Relaxed point defects in Y2LiAgTe4 (P3m1)

Each is one defect in a periodic cell, named by the atoms that it adds and removes. Nearby atoms may have rearranged, and its site needn't be the most stable one. Unless it was free, the lattice is the bulk crystal's, which may come from another functional.

One Te vacancy (Ag9Li9Te35Y18), relaxed in r2SCAN+rVV10:
71
Lattice="-13.0862 0 0 6.5431 -11.3329 0 -19.6292 11.3329 14.5289" pbc="T T T"
Y -6.544 -3.778 0.037
Y -2.18 -3.778 0.037
Y -4.362 0.001 0.037
Y -8.674 -7.584 0.139
Y -0.05 -7.584 0.139
Y -10.905 -3.72 0.139
Y -4.362 -7.596 0.151
Y -13.051 0.021 0.151
Y -8.76 0.021 0.151
Te -4.362 -5.016 1.732
Te -6.525 -1.27 1.732
Te -2.199 -1.27 1.732
Te 2.181 -8.835 1.757
Te -8.707 -5.027 1.757
Te -0.017 -5.027 1.757
Te -6.517 -8.83 1.924
Te -2.207 -8.83 1.924
Te -10.905 -1.229 1.924
Ag -4.362 -5.088 4.442
Ag -15.223 -1.234 4.442
Ag -6.587 -1.234 4.442
Ag -13.134 -5.009 4.47
Ag -8.676 -5.009 4.47
Ag -17.448 2.463 4.47
Ag -10.905 -0.341 4.738
Ag -12.291 2.06 4.738
Ag -9.519 2.06 4.738
Te -4.362 -2.518 5.547
Te -6.544 -6.453 5.558
Te -2.181 -6.453 5.558
Te -12.95 -2.44 5.558
Te -8.86 -2.44 5.558
Te -15.131 1.338 5.558
Te -6.679 1.338 5.558
Te -10.905 -6.296 5.661
Y -15.235 -3.796 7.293
Y -6.575 -3.796 7.293
Y -17.448 0.037 7.293
Y -13.128 -0.024 7.42
Y -8.682 -0.024 7.42
Y -10.905 3.826 7.42
Y -10.905 -3.776 7.465
Y -19.63 3.777 7.465
Y -15.266 3.777 7.465
Te -19.6 -1.276 9.094
Te -15.297 -1.276 9.094
Te -23.991 6.33 9.094
Te -10.905 -1.202 9.161
Te -21.86 2.49 9.161
Te -17.448 2.479 9.187
Te -13.037 2.49 9.161
Te -19.663 6.316 9.187
Te -15.233 6.316 9.187
Li -17.448 0.016 11.079
Li -26.186 7.548 11.079
Li -21.797 7.548 11.079
Li -21.837 0.016 11.161
Li -13.059 0.016 11.161
Li -23.991 3.746 11.161
Li -19.59 3.8 11.207
Li -15.307 3.8 11.207
Li -17.448 7.51 11.207
Te -23.991 8.815 12.688
Te -23.991 1.259 12.776
Te -19.661 1.264 12.756
Te -15.236 1.264 12.756
Te -26.161 5.007 12.756
Te -21.822 5.007 12.756
Te -17.448 5.037 12.823
Te -28.373 8.839 12.756
Te -19.609 8.839 12.756
